Relaxed structures: Pbam PbZrO3(100) on P21/c SrBiO3(010)

1 cell of PbZrO3(100) on 2 of SrBiO3(010), with [001] along [101]; the film is strained by +3.5% and +0.6% in the plane and −1.3% along its normal. The learned potential PET-MAD placed the film on the substrate, for up to three pairs of terminations. DFT then relaxed up to 6 Å on each side of the interface, with the rest of the substrate held and the rest of the film rigid, and the same atoms of each slab alone.

The interface (32 Bi, 180 O, 28 Pb, 32 Sr and 28 Zr atoms), relaxed in r2SCAN+rVV10:
300
Lattice="0 8.4787 0 -11.8733 0 0 0 0 60.48" pbc="T T F"
O -9.856 0.178 7.527
O -3.92 0.178 7.527
O -9.677 4.132 7.453
O -3.741 4.132 7.453
O -6.28 2.022 8.112
O -0.343 2.022 8.112
Sr -8.863 6.359 8.124
Sr -2.926 6.359 8.124
Bi -11.571 4.194 8.2
Bi -5.635 4.194 8.2
Bi -11.622 0.072 8.508
Bi -5.685 0.072 8.508
Sr -8.712 2.161 8.499
Sr -2.775 2.161 8.499
O -11.341 6.455 8.567
O -5.404 6.455 8.567
O -7.577 8.163 9.355
O -1.64 8.163 9.355
O -7.798 4.813 9.744
O -1.861 4.813 9.744
O -10.779 3.921 10.218
O -4.842 3.921 10.218
O -10.885 0.391 10.389
O -4.949 0.391 10.389
O -8.387 2.247 11.091
O -2.451 2.247 11.091
Sr -6.049 6.309 11.067
Sr -0.112 6.309 11.067
Bi -8.919 0.021 11.414
Bi -2.982 0.021 11.414
Bi -8.932 4.277 11.369
Bi -2.995 4.277 11.369
Sr -11.864 2.209 11.711
Sr -5.927 2.209 11.711
O -9.558 6.28 11.675
O -3.622 6.28 11.675
O -7.187 4.677 12.556
O -1.25 4.677 12.556
O -7.043 7.989 12.69
O -1.107 7.989 12.69
O -10.012 3.75 13.141
O -4.075 3.75 13.141
O -10.155 0.437 13.276
O -4.218 0.437 13.276
Sr -8.827 6.366 14.136
Sr -2.891 6.366 14.136
O -6.553 2.019 14.191
O -0.617 2.019 14.191
Bi -5.937 0 14.446
Bi 0 0 14.446
Bi -5.937 4.239 14.446
Bi 0 4.239 14.446
O -11.257 6.46 14.701
O -5.32 6.46 14.701
Sr -8.983 2.113 14.756
Sr -3.046 2.113 14.756
O -7.655 8.042 15.616
O -1.718 8.042 15.616
O -7.798 4.729 15.751
O -1.862 4.729 15.751
O -10.767 0.489 16.202
O -4.83 0.489 16.202
O -10.623 3.802 16.336
O -4.687 3.802 16.336
Sr -6.014 6.352 17.196
Sr -0.078 6.352 17.196
O -8.288 2.22 17.251
O -2.352 2.22 17.251
Bi -8.905 0 17.506
Bi -2.968 0 17.506
Bi -8.905 4.239 17.506
Bi -2.968 4.239 17.506
Sr -11.796 2.127 17.816
Sr -5.859 2.127 17.816
O -9.522 6.259 17.762
O -3.585 6.259 17.762
O -7.187 4.677 18.677
O -1.25 4.677 18.677
O -7.043 7.989 18.811
O -1.107 7.989 18.811
O -10.012 3.75 19.262
O -4.075 3.75 19.262
O -10.155 0.437 19.396
O -4.218 0.437 19.396
O -6.553 2.019 20.311
O -0.617 2.019 20.311
Sr -8.827 6.366 20.256
Sr -2.891 6.366 20.256
Bi -5.937 0 20.567
Bi 0 0 20.567
Bi -5.937 4.239 20.567
Bi 0 4.239 20.567
O -11.257 6.46 20.822
O -5.32 6.46 20.822
Sr -8.983 2.113 20.877
Sr -3.046 2.113 20.877
O -7.655 8.042 21.737
O -1.718 8.042 21.737
O -7.798 4.729 21.871
O -1.862 4.729 21.871
O -10.767 0.489 22.322
O -4.83 0.489 22.322
O -10.623 3.802 22.456
O -4.687 3.802 22.456
Sr -6.014 6.352 23.317
Sr -0.078 6.352 23.317
O -8.288 2.22 23.372
O -2.352 2.22 23.372
Bi -8.905 0 23.627
Bi -2.968 0 23.627
Bi -8.905 4.239 23.627
Bi -2.968 4.239 23.627
Sr -11.796 2.127 23.937
Sr -5.859 2.127 23.937
O -9.522 6.259 23.882
O -3.585 6.259 23.882
O -7.187 4.677 24.797
O -1.25 4.677 24.797
O -7.043 7.989 24.932
O -1.107 7.989 24.932
O -10.012 3.75 25.383
O -4.075 3.75 25.383
O -10.155 0.437 25.517
O -4.218 0.437 25.517
O -0.565 2.127 26.293
O -6.508 2.092 26.39
Bi -11.872 0.02 26.649
Bi -11.871 4.198 26.608
Sr -8.85 6.349 26.624
Sr -2.962 6.363 26.602
Bi -5.944 0.007 26.669
Bi -5.936 4.216 26.656
O -11.385 6.312 26.765
O -5.503 6.365 26.871
Sr -8.981 2.094 27.042
Sr -3.012 2.091 27.001
O -1.748 4.496 27.684
O -1.752 8.202 27.737
O -7.725 4.399 27.825
O -7.73 8.289 27.827
O -10.652 3.775 28.193
O -4.644 3.835 28.24
O -10.688 0.4 28.279
O -4.745 0.369 28.29
O -2.065 2.105 29.239
O -9.193 6.352 29.193
O -3.019 6.345 29.278
Sr -11.734 6.362 29.339
O -8.489 2.111 29.454
Sr -5.545 6.407 29.518
Sr -5.991 2.137 29.615
Bi -2.551 0.018 29.843
Bi -2.571 4.209 29.77
Bi -8.691 4.313 29.818
Bi -8.695 8.41 29.837
Sr -11.618 2.11 29.952
O -0.669 4.414 30.506
O -6.673 4.42 30.564
O -0.648 8.284 30.567
O -6.678 8.361 30.591
O -5.584 2.163 32.069
O -5.362 6.396 32.072
Zr -5.837 0.081 32.495
Zr -5.842 4.258 32.485
Pb -3.081 6.397 32.65
Pb -2.699 2.181 32.823
O -4.032 4.37 33.412
O -4.029 8.435 33.413
Pb -11.546 6.489 33.457
O -7.167 4.296 33.844
O -10.162 4.85 33.804
O -10.189 8.13 33.818
O -7.16 0.065 33.857
O -1.372 0.677 33.906
O -1.367 3.655 33.92
O -2.668 6.413 34.934
Pb -0.025 2.148 35.013
O -3.314 2.173 35.128
Zr -8.839 4.344 35.142
Zr -8.824 0.07 35.157
Zr -2.804 0.043 35.298
O -9.059 2.204 35.306
Zr -2.791 4.311 35.301
Pb -5.879 6.425 35.522
Pb -5.798 2.203 35.615
O -8.322 6.442 35.615
O -4.498 4.482 36.438
O -4.5 8.353 36.444
O -1.386 0.302 36.721
O -7.264 0.489 36.693
O -7.263 3.921 36.687
O -1.398 4.077 36.74
O -10.09 4.523 36.86
O -10.086 8.347 36.863
Pb -8.732 2.21 37.757
Pb -8.829 6.434 37.865
O -6.094 6.432 37.861
O -5.436 2.193 37.999
Zr -11.728 0.083 38.084
Zr -11.73 4.309 38.087
Zr -5.792 0.082 38.168
Zr -5.792 4.308 38.164
O -11.374 2.192 38.255
Pb -2.795 2.202 38.419
Pb -2.876 6.427 38.371
O -0.178 6.434 38.405
O -4.146 4.557 39.372
O -4.154 8.294 39.379
O -7.274 0.22 39.578
O -1.331 0.485 39.58
O -1.34 3.899 39.572
O -7.267 4.166 39.58
O -10.389 4.567 39.775
O -10.391 8.308 39.776
Pb -11.747 2.191 40.733
O -2.486 6.43 40.745
Pb -11.667 6.443 40.779
O -3.167 2.194 40.893
Zr -8.751 0.076 40.99
Zr -8.75 4.3 40.987
Zr -2.814 0.079 41.066
Zr -2.815 4.305 41.069
O -9.104 2.193 41.158
Pb -5.809 2.183 41.322
O -8.421 6.429 41.312
Pb -5.736 6.44 41.275
O -4.455 4.566 42.279
O -4.46 8.314 42.276
O -1.34 0.216 42.481
O -7.267 0.491 42.476
O -7.277 3.901 42.484
O -1.332 4.161 42.477
O -10.087 4.555 42.68
O -10.093 8.293 42.675
Pb -8.733 2.197 43.636
O -6.113 6.435 43.646
Pb -8.817 6.418 43.683
O -5.436 2.193 43.804
Zr -11.728 0.083 43.888
Zr -11.73 4.309 43.891
Zr -5.792 0.082 43.973
Zr -5.792 4.308 43.969
O -11.374 2.192 44.06
Pb -2.795 2.202 44.224
Pb -2.876 6.427 44.176
O -0.178 6.434 44.21
O -4.146 4.557 45.177
O -4.154 8.294 45.183
O -7.274 0.22 45.383
O -1.331 0.485 45.385
O -1.34 3.899 45.377
O -7.267 4.166 45.385
O -10.389 4.567 45.58
O -10.391 8.308 45.581
Pb -11.747 2.191 46.538
Pb -11.667 6.443 46.584
O -2.486 6.43 46.55
O -3.167 2.194 46.697
Zr -8.751 0.076 46.795
Zr -8.75 4.3 46.792
Zr -2.814 0.079 46.871
Zr -2.815 4.305 46.873
O -9.104 2.193 46.963
Pb -5.809 2.183 47.126
O -8.421 6.429 47.117
Pb -5.736 6.44 47.08
O -4.514 4.465 47.986
O -4.489 8.358 48.026
O -1.277 0.176 48.226
O -7.29 0.463 48.276
O -7.302 3.911 48.286
O -1.422 4.104 48.413
O -10.109 4.515 48.471
O -10.039 8.35 48.527
O -6.184 6.42 49.326
Pb -8.741 2.123 49.365
Pb -8.729 6.471 49.428
O -5.476 2.211 49.597
Zr -11.809 0.083 49.686
Zr -11.717 4.305 49.716
Zr -5.758 4.357 49.718
Zr -5.662 0.086 49.755
O -11.322 2.172 49.871
Pb -2.825 2.757 50.136
O -11.778 6.408 50.106
O -4.052 4.627 50.787
O -4.299 8.016 51.02
O -7.261 0.104 51.15
O -7.203 4.324 51.224
O -1.077 0.387 51.322
O -1.143 3.81 51.294
O -10.271 4.412 51.477
Pb -2.932 6.48 51.502
O -10.225 8.431 51.513
Pb -11.867 2.103 52.239
Pb -11.253 6.482 52.338
Zr -8.571 0.137 52.482
Zr -8.615 4.269 52.466
O -8.667 2.193 52.955
O -8.812 6.402 53.002

The strained slab of Pbam PbZrO3(100) alone (84 O, 28 Pb and 28 Zr atoms), relaxed in r2SCAN+rVV10:
140
Lattice="0 8.4787 0 -11.8733 0 0 0 0 34.56" pbc="T T F"
O -5.756 2.167 6.753
O -5.851 6.405 6.776
Zr -5.93 4.32 7.245
Zr -5.891 0.064 7.252
Pb -2.973 2.399 7.485
Pb -2.767 6.616 7.51
O -4.279 4.229 8.241
O -4.198 8.447 8.178
O -1.603 4.047 8.393
O -1.5 8.186 8.505
O -7.264 4.262 8.58
O -7.15 0.145 8.655
O -10.234 8.286 8.688
O -10.444 4.581 8.895
Pb -11.709 2.88 9.386
Pb -11.631 6.913 9.557
O -3.065 2.134 9.749
O -3.013 6.356 9.749
Zr -8.81 0.187 9.943
Zr -8.798 4.435 9.98
Zr -2.808 0.11 10.068
Zr -2.831 4.337 10.064
O -9.065 2.254 10.191
Pb -5.763 6.482 10.296
Pb -5.895 2.234 10.396
O -8.399 6.463 10.368
O -4.495 4.384 11.234
O -4.505 8.354 11.211
O -1.256 4.118 11.331
O -1.391 0.113 11.476
O -7.281 0.487 11.51
O -7.269 3.923 11.479
O -10.161 8.271 11.607
O -10.048 4.535 11.751
Pb -8.767 2.298 12.595
O -6.046 6.434 12.637
Pb -8.822 6.504 12.654
O -5.45 2.205 12.791
Zr -11.742 0.096 12.876
Zr -11.744 4.321 12.879
Zr -5.806 0.094 12.96
O -11.389 2.204 13.047
Zr -5.806 4.32 12.956
Pb -2.809 2.215 13.211
Pb -2.89 6.44 13.163
O -0.192 6.446 13.197
O -4.16 4.57 14.164
O -4.169 8.307 14.171
O -7.288 0.233 14.37
O -1.345 0.498 14.372
O -1.354 3.912 14.364
O -7.281 4.178 14.372
O -10.403 4.579 14.567
O -10.405 8.321 14.568
Pb -11.761 2.204 15.525
O -2.501 6.442 15.537
Pb -11.681 6.456 15.571
O -3.181 2.207 15.685
Zr -8.765 0.089 15.782
Zr -8.764 4.312 15.779
Zr -2.828 0.092 15.858
O -9.118 2.205 15.95
Zr -2.829 4.317 15.861
Pb -5.823 2.196 16.114
O -8.435 6.442 16.105
Pb -5.75 6.452 16.067
O -4.469 4.579 17.071
O -4.474 8.326 17.068
O -1.354 0.228 17.273
O -7.281 0.503 17.268
O -7.291 3.913 17.276
O -1.346 4.174 17.269
O -10.101 4.567 17.472
O -10.107 8.306 17.467
Pb -8.747 2.209 18.428
O -6.127 6.448 18.438
Pb -8.832 6.431 18.475
O -5.45 2.205 18.596
Zr -11.742 0.096 18.68
Zr -11.744 4.321 18.683
Zr -5.806 0.094 18.765
Zr -5.806 4.32 18.761
O -11.389 2.204 18.852
Pb -2.809 2.215 19.016
Pb -2.89 6.44 18.968
O -0.192 6.446 19.002
O -4.16 4.57 19.969
O -4.169 8.307 19.975
O -7.288 0.233 20.175
O -1.345 0.498 20.177
O -1.354 3.912 20.169
O -7.281 4.178 20.177
O -10.403 4.579 20.371
O -10.405 8.321 20.373
Pb -11.761 2.204 21.33
O -2.501 6.442 21.342
Pb -11.681 6.456 21.376
O -3.181 2.207 21.489
Zr -8.765 0.089 21.587
Zr -8.764 4.312 21.584
Zr -2.828 0.092 21.663
Zr -2.829 4.317 21.665
O -9.118 2.205 21.755
Pb -5.823 2.196 21.918
O -8.435 6.442 21.909
Pb -5.75 6.452 21.872
O -4.528 4.478 22.778
O -4.503 8.371 22.818
O -1.291 0.189 23.018
O -7.304 0.476 23.068
O -7.316 3.924 23.078
O -1.437 4.117 23.205
O -10.123 4.527 23.263
O -10.053 8.363 23.319
O -6.198 6.433 24.117
Pb -8.755 2.136 24.157
Pb -8.743 6.484 24.22
O -5.49 2.224 24.389
Zr -11.823 0.096 24.478
Zr -5.676 0.099 24.547
Zr -11.731 4.317 24.508
Zr -5.772 4.37 24.51
O -11.336 2.184 24.663
Pb -2.839 2.77 24.928
O -11.792 6.421 24.898
O -4.066 4.64 25.579
O -4.313 8.029 25.812
O -7.275 0.117 25.942
O -7.217 4.336 26.016
O -1.091 0.4 26.114
O -1.157 3.823 26.087
O -10.285 4.425 26.269
Pb -2.946 6.492 26.294
O -10.239 8.444 26.305
Pb -0.008 2.115 27.031
Pb -11.268 6.495 27.13
Zr -8.585 0.15 27.274
Zr -8.629 4.282 27.258
O -8.681 2.206 27.747
O -8.826 6.415 27.794

The interface (32 Bi, 180 O, 28 Pb, 32 Sr and 28 Zr atoms), relaxed in r2SCAN+rVV10:
300
Lattice="0 8.4787 0 -11.8733 0 0 0 0 60.48" pbc="T T F"
O -9.677 4.132 7.489
O -3.741 4.132 7.489
O -9.856 0.178 7.563
O -3.92 0.178 7.563
O -6.28 2.022 8.148
O -0.343 2.022 8.148
Bi -11.571 4.194 8.237
Bi -5.635 4.194 8.237
Sr -8.863 6.359 8.16
Sr -2.926 6.359 8.16
Bi -11.622 0.072 8.545
Bi -5.685 0.072 8.545
Sr -8.712 2.161 8.536
Sr -2.775 2.161 8.536
O -11.341 6.455 8.603
O -5.404 6.455 8.603
O -7.577 8.163 9.391
O -1.64 8.163 9.391
O -7.798 4.813 9.78
O -1.861 4.813 9.78
O -10.779 3.921 10.254
O -4.842 3.921 10.254
O -10.885 0.391 10.425
O -4.949 0.391 10.425
O -8.387 2.247 11.127
O -2.451 2.247 11.127
Sr -6.049 6.309 11.103
Sr -0.112 6.309 11.103
Bi -8.932 4.277 11.405
Bi -2.995 4.277 11.405
Bi -8.919 0.021 11.451
Bi -2.982 0.021 11.451
Sr -11.864 2.209 11.747
Sr -5.927 2.209 11.747
O -9.558 6.28 11.711
O -3.622 6.28 11.711
O -7.187 4.677 12.592
O -1.25 4.677 12.592
O -7.043 7.989 12.726
O -1.107 7.989 12.726
O -10.012 3.75 13.177
O -4.075 3.75 13.177
O -10.155 0.437 13.312
O -4.218 0.437 13.312
O -6.553 2.019 14.227
O -0.617 2.019 14.227
Sr -8.827 6.366 14.172
Sr -2.891 6.366 14.172
Bi -5.937 0 14.482
Bi 0 0 14.482
Bi -5.937 4.239 14.482
Bi 0 4.239 14.482
O -11.257 6.46 14.737
O -5.32 6.46 14.737
Sr -8.983 2.113 14.792
Sr -3.046 2.113 14.792
O -7.655 8.042 15.653
O -1.718 8.042 15.653
O -7.798 4.729 15.787
O -1.862 4.729 15.787
O -10.767 0.489 16.238
O -4.83 0.489 16.238
O -10.623 3.802 16.372
O -4.687 3.802 16.372
Sr -6.014 6.352 17.232
Sr -0.078 6.352 17.232
O -8.288 2.22 17.287
O -2.352 2.22 17.287
Bi -8.905 0 17.542
Bi -2.968 0 17.542
Bi -8.905 4.239 17.542
Bi -2.968 4.239 17.542
O -9.522 6.259 17.798
O -3.585 6.259 17.798
Sr -11.796 2.127 17.852
Sr -5.859 2.127 17.852
O -7.187 4.677 18.713
O -1.25 4.677 18.713
O -7.043 7.989 18.847
O -1.107 7.989 18.847
O -10.012 3.75 19.298
O -4.075 3.75 19.298
O -10.155 0.437 19.432
O -4.218 0.437 19.432
O -6.553 2.019 20.347
O -0.617 2.019 20.347
Sr -8.827 6.366 20.293
Sr -2.891 6.366 20.293
Bi -5.937 0 20.603
Bi 0 0 20.603
Bi -5.937 4.239 20.603
Bi 0 4.239 20.603
Sr -8.983 2.113 20.913
Sr -3.046 2.113 20.913
O -11.257 6.46 20.858
O -5.32 6.46 20.858
O -7.655 8.042 21.773
O -1.718 8.042 21.773
O -7.798 4.729 21.907
O -1.862 4.729 21.907
O -10.767 0.489 22.358
O -4.83 0.489 22.358
O -10.623 3.802 22.492
O -4.687 3.802 22.492
O -8.288 2.22 23.408
O -2.352 2.22 23.408
Sr -6.014 6.352 23.353
Sr -0.078 6.352 23.353
Bi -8.905 0 23.663
Bi -2.968 0 23.663
Bi -8.905 4.239 23.663
Bi -2.968 4.239 23.663
O -9.522 6.259 23.918
O -3.585 6.259 23.918
Sr -11.796 2.127 23.973
Sr -5.859 2.127 23.973
O -7.187 4.677 24.833
O -1.25 4.677 24.833
O -7.043 7.989 24.968
O -1.107 7.989 24.968
O -10.012 3.75 25.419
O -4.075 3.75 25.419
O -10.155 0.437 25.553
O -4.218 0.437 25.553
O -0.547 2.124 26.336
O -6.493 2.116 26.394
Sr -2.926 6.358 26.641
Bi 0 0.018 26.7
Bi -11.87 4.19 26.671
Bi -5.932 4.21 26.658
Sr -8.862 6.352 26.657
Bi -5.934 8.471 26.687
O -5.484 6.319 26.839
O -11.4 6.309 26.854
Sr -2.991 2.088 27.043
Sr -8.972 2.09 27.061
O -1.77 4.431 27.713
O -7.698 4.425 27.788
O -7.717 8.273 27.809
O -1.778 8.266 27.754
O -4.648 3.834 28.207
O -4.715 0.316 28.287
O -10.691 0.387 28.334
O -10.641 3.766 28.252
O -2.99 6.341 29.236
O -2.152 2.102 29.347
O -9.077 6.342 29.261
O -8.321 2.103 29.389
Sr -11.611 6.364 29.456
Sr -5.495 6.366 29.537
Sr -5.851 2.106 29.671
Bi -2.589 4.232 29.826
Bi -8.564 4.272 29.843
Bi -8.573 8.418 29.864
Bi -2.597 8.46 29.874
Sr -11.691 2.092 29.997
O -6.557 4.371 30.538
O -0.694 4.435 30.55
O -0.705 8.247 30.606
O -6.568 8.333 30.565
O -5.491 2.116 32.075
O -5.248 6.352 32.053
Zr -5.638 4.276 32.488
Zr -5.636 8.44 32.493
Pb -2.302 6.366 32.689
Pb -8.591 2.121 32.929
O -7.172 4.253 33.626
O -7.163 8.466 33.639
O -4.04 4.284 33.729
O -4.025 8.418 33.72
O -9.955 0.608 33.931
O -9.958 3.631 33.933
O -1.219 4.918 33.985
O -1.213 7.797 33.993
Pb -11.207 2.117 35.131
Zr -2.655 0.078 35.219
O -8.116 2.12 35.228
Zr -2.657 4.159 35.216
Pb -11.764 6.353 35.18
Zr -8.575 4.345 35.294
O -8.716 6.359 35.267
Zr -8.574 8.373 35.297
O -2.275 2.118 35.394
Pb -5.575 6.36 35.517
Pb -5.854 2.119 35.598
O -3.144 6.356 35.604
O -6.819 4.341 36.464
O -6.822 8.376 36.47
O -10.002 0.252 36.756
O -3.993 0.332 36.821
O -3.99 3.904 36.824
O -9.998 3.99 36.759
O -1.159 4.636 36.786
O -1.163 8.079 36.79
Pb -2.761 2.118 37.912
O -5.343 6.358 37.889
Pb -2.628 6.356 37.853
O -5.937 2.118 38.045
Zr -11.519 0.009 38.129
Zr -11.517 4.234 38.132
Zr -5.582 0.007 38.214
Zr -5.582 4.234 38.21
O 0.001 2.118 38.301
Pb -8.498 6.353 38.417
Pb -8.579 2.128 38.465
O -11.196 6.36 38.451
O -7.228 4.483 39.418
O -7.219 8.22 39.424
O -4.1 0.146 39.624
O -10.043 0.411 39.626
O -10.034 3.825 39.618
O -4.107 4.092 39.626
O -0.985 4.492 39.821
O -0.983 8.234 39.822
Pb -11.5 2.117 40.779
Pb -11.58 6.369 40.825
O -8.887 6.356 40.791
O -8.207 2.12 40.938
Zr -2.623 0.002 41.036
Zr -2.624 4.225 41.033
Zr -8.56 0.005 41.112
Zr -8.559 4.23 41.114
O -2.27 2.118 41.204
Pb -5.638 6.365 41.321
Pb -5.565 2.109 41.367
O -2.953 6.355 41.358
O -6.919 4.492 42.325
O -6.914 8.239 42.322
O -10.034 0.142 42.527
O -4.107 0.417 42.522
O -4.097 3.827 42.53
O -10.042 4.087 42.523
O -1.287 4.481 42.726
O -1.281 8.219 42.721
Pb -2.641 2.123 43.681
Pb -2.557 6.344 43.729
O -5.261 6.361 43.692
O -5.937 2.118 43.849
Zr -11.519 0.009 43.934
Zr -11.517 4.234 43.937
Zr -5.582 0.007 44.019
Zr -5.582 4.234 44.014
O 0.001 2.118 44.105
Pb -8.498 6.353 44.222
Pb -8.579 2.128 44.269
O -11.196 6.36 44.256
O -7.228 4.483 45.223
O -7.219 8.22 45.229
O -4.1 0.146 45.428
O -10.043 0.411 45.431
O -10.034 3.825 45.423
O -4.107 4.092 45.43
O -0.985 4.492 45.625
O -0.983 8.234 45.627
Pb -11.5 2.117 46.584
Pb -11.58 6.369 46.63
O -8.887 6.356 46.596
O -8.207 2.12 46.743
Zr -2.623 0.002 46.841
Zr -2.624 4.225 46.838
Zr -8.56 0.005 46.916
Zr -8.559 4.23 46.919
O -2.27 2.118 47.008
Pb -5.638 6.365 47.125
Pb -5.565 2.109 47.172
O -2.953 6.355 47.163
O -4.226 0.337 48.225
O -4.221 3.888 48.228
O -10.072 0.215 48.283
O -10.069 4.015 48.284
O -7.047 4.581 48.272
O -7.047 8.137 48.268
O -1.38 4.366 48.563
O -1.378 8.347 48.563
O -5.108 6.356 49.4
Pb -2.329 2.114 49.454
Pb -2.602 6.351 49.508
O -5.923 2.116 49.655
Zr -5.578 0.055 49.776
O -0.074 2.117 49.805
Zr -5.572 4.177 49.772
Zr -11.498 4.337 49.754
O -11.371 6.356 49.785
Zr -11.497 8.376 49.757
Pb -8.87 2.117 49.963
Pb -8.337 6.35 50.062
O -10.113 0.585 51.111
O -10.113 3.651 51.11
O -6.921 4.92 51.145
O -6.925 7.785 51.144
O -4.133 4.309 51.289
O -4.143 8.405 51.295
O -1.066 4.242 51.414
O -1.073 8.466 51.409
Pb -11.43 2.121 52.19
Pb -5.734 6.355 52.377
Zr -2.621 4.237 52.496
Zr -2.624 8.462 52.497
O -2.593 2.122 52.955
O -2.762 6.362 53.007

The strained slab of Pbam PbZrO3(100) alone (84 O, 28 Pb and 28 Zr atoms), relaxed in r2SCAN+rVV10:
140
Lattice="0 8.4787 0 -11.8733 0 0 0 0 34.56" pbc="T T F"
O -5.576 2.117 6.82
O -5.442 6.357 6.793
Zr -5.555 4.24 7.29
Zr -5.555 8.477 7.289
Pb -2.483 6.363 7.476
Pb -8.62 2.119 7.593
O -7.105 0.022 8.377
O -7.109 4.215 8.373
O -4.069 4.319 8.529
O -4.064 8.395 8.524
O -9.926 0.597 8.688
O -9.928 3.639 8.688
O -1.271 4.922 8.66
O -1.268 7.799 8.662
Pb -11.755 6.359 9.812
Pb -11.158 2.118 9.875
Zr -2.594 0.081 10.021
O -8.111 2.119 10.005
Zr -2.594 4.159 10.019
Zr -8.553 4.333 10.037
O -8.647 6.359 10.012
Zr -8.553 8.385 10.04
O -2.267 2.12 10.142
Pb -5.869 2.119 10.333
Pb -5.606 6.36 10.262
O -3.106 6.359 10.336
O -6.779 4.34 11.211
O -6.779 8.376 11.214
O -9.97 0.233 11.513
O -9.967 4.009 11.514
O -1.108 4.631 11.49
O -1.111 8.086 11.491
O -3.934 0.311 11.603
O -3.933 3.928 11.604
O -5.304 6.359 12.648
Pb -2.657 6.357 12.599
Pb -2.767 2.119 12.719
O -5.913 2.119 12.792
Zr -11.495 0.009 12.877
Zr -11.493 4.235 12.88
Zr -5.558 0.008 12.961
O -11.849 2.118 13.048
Zr -5.558 4.234 12.957
Pb -8.555 2.128 13.212
O -11.172 6.36 13.198
Pb -8.474 6.354 13.164
O -7.204 4.484 14.165
O -7.195 8.221 14.172
O -4.076 0.147 14.371
O -10.019 0.412 14.373
O -10.01 3.826 14.365
O -4.083 4.092 14.373
O -0.961 4.493 14.568
O -0.959 8.235 14.569
Pb -11.476 2.117 15.526
O -8.863 6.356 15.539
Pb -11.556 6.37 15.572
O -8.182 2.12 15.686
Zr -2.599 0.002 15.783
Zr -2.6 4.226 15.78
Zr -8.536 0.006 15.859
Zr -8.535 4.231 15.862
O -2.246 2.119 15.951
Pb -5.541 2.109 16.115
Pb -5.614 6.366 16.068
O -2.929 6.355 16.106
O -6.895 4.493 17.072
O -6.89 8.24 17.069
O -10.01 0.142 17.274
O -4.083 0.417 17.269
O -4.073 3.827 17.278
O -10.018 4.088 17.27
O -1.263 4.481 17.474
O -1.257 8.22 17.468
Pb -2.617 2.123 18.429
O -5.237 6.362 18.439
Pb -2.533 6.345 18.476
O -5.913 2.119 18.597
Zr -11.495 0.009 18.681
Zr -11.493 4.235 18.684
Zr -5.558 0.008 18.766
Zr -5.558 4.234 18.762
O -11.849 2.118 18.853
Pb -8.555 2.128 19.017
O -11.172 6.36 19.003
Pb -8.474 6.354 18.969
O -7.204 4.484 19.97
O -7.195 8.221 19.977
O -4.076 0.147 20.176
O -10.019 0.412 20.178
O -10.01 3.826 20.17
O -4.083 4.092 20.178
O -0.961 4.493 20.373
O -0.959 8.235 20.374
Pb -11.476 2.117 21.331
O -8.863 6.356 21.343
Pb -11.556 6.37 21.377
O -8.182 2.12 21.49
Zr -2.599 0.002 21.588
Zr -2.6 4.226 21.585
Zr -8.536 0.006 21.664
Zr -8.535 4.231 21.666
O -2.246 2.119 21.756
Pb -5.541 2.109 21.92
Pb -5.614 6.366 21.873
O -2.929 6.355 21.91
O -10.047 0.216 23.031
O -4.202 0.338 22.972
O -4.197 3.889 22.976
O -10.045 4.016 23.032
O -7.023 4.582 23.02
O -7.023 8.138 23.016
O -1.356 4.366 23.311
O -1.354 8.348 23.31
O -5.084 6.357 24.148
Pb -2.305 2.115 24.202
Pb -2.578 6.352 24.255
O -5.899 2.117 24.402
Zr -5.554 0.056 24.524
Zr -5.548 4.177 24.52
Zr -11.475 4.338 24.501
O -11.347 6.357 24.533
Zr -11.473 8.377 24.505
O -0.05 2.118 24.553
Pb -8.846 2.118 24.71
Pb -8.313 6.351 24.809
O -10.089 0.586 25.858
O -10.089 3.652 25.857
O -6.897 4.921 25.893
O -6.901 7.786 25.891
O -4.109 4.31 26.036
O -4.119 8.406 26.042
O -1.042 4.243 26.161
O -1.049 8.467 26.157
Pb -11.406 2.122 26.937
Pb -5.71 6.356 27.125
Zr -2.597 4.238 27.244
Zr -2.6 8.462 27.244
O -2.569 2.123 27.702
O -2.738 6.362 27.755
